Relaxed crystal structures

TiVO4 (I-4), relaxed in r2SCAN+U:
{"group": "I-4", "cell": {"a": 6.424, "c": 11.85}, "sites": [["Ti", "8g", 0.2307, 0.2428, 0.1871], ["V", "8g", 0.2321, 0.7433, 0.5637], ["O", "8g", 0.0471, 0.249, 0.5614], ["O", "8g", 0.0467, 0.2513, 0.061], ["O", "8g", 0.0535, 0.2496, 0.3129], ["O", "8g", 0.0553, 0.2498, 0.8125]]}

TiVO4 (C2/m), relaxed in r2SCAN+U:
{"group": "C2/m", "cell": {"a": 12.289, "b": 3.653, "c": 6.529, "beta": 107.45}, "sites": [["V", "4i", 0.1011, 0, 0.1925], ["Ti", "4i", 0.1893, 0, 0.7702], ["O", "4i", 0.0567, 0, 0.8694], ["O", "4i", 0.1335, 0, 0.4936], ["O", "4i", 0.2656, 0, 0.1589], ["O", "4i", 0.3664, 0, 0.8046]]}
